Relaxed point defects in CaNi9Rh3Ge2As5 (Pm)

Each is one defect in a periodic cell, named by the atoms that it adds and removes. Nearby atoms may have rearranged, and its site needn't be the most stable one. Unless it was free, the lattice is the bulk crystal's, which may come from another functional.

One interstitial He atom (As10Ca2Ge4HeNi18Rh6), relaxed in r2SCAN with the lattice free:
41
Lattice="0 -7.3824 0 -9.4115 0 0.0048 -4.7016 11.0736 -8.1567" pbc="T T T"
Ge -14.1 3.691 -8.148
Ge -14.101 7.382 -8.145
Ni -10.267 3.691 -7.762
Ni -10.267 7.382 -7.754
Rh -12.426 5.539 -7.388
Rh -12.426 9.226 -7.388
As -7.988 3.691 -7.185
As -7.983 7.382 -7.176
Rh -6.16 5.536 -7.089
Rh -6.16 9.229 -7.089
Ge -11.646 3.691 -5.814
Ni -4.556 3.691 -5.813
Ge -11.652 7.382 -5.804
Ni -4.56 7.382 -5.81
Ca -9.405 1.845 -5.437
Ca -9.405 5.538 -5.437
Ni -6.996 0 -5.029
Ni -7 3.691 -5.037
As -5.477 1.854 -4.697
As -5.477 5.529 -4.697
Ni -3.153 1.853 -4.606
Ni -3.153 5.53 -4.606
Ni -10.965 0 -3.527
Ni -10.963 3.691 -3.531
As -8.617 0 -3.329
As -8.62 3.691 -3.333
Ni -7.14 -1.851 -3.126
Ni -7.14 1.851 -3.126
He -4.706 0 -2.714
As -2.599 -1.853 -2.399
As -2.599 1.853 -2.399
Rh -9.593 -1.846 -1.798
Rh -9.593 1.846 -1.798
Ni -7.468 -3.691 -1.333
Ni -7.465 0 -1.332
As -6.033 -5.529 -1.06
As -6.033 -1.853 -1.06
Ni -2.112 -3.691 -1.012
Ni -2.112 0 -1.015
Ni -3.835 -5.53 -0.412
Ni -3.835 -1.852 -0.412
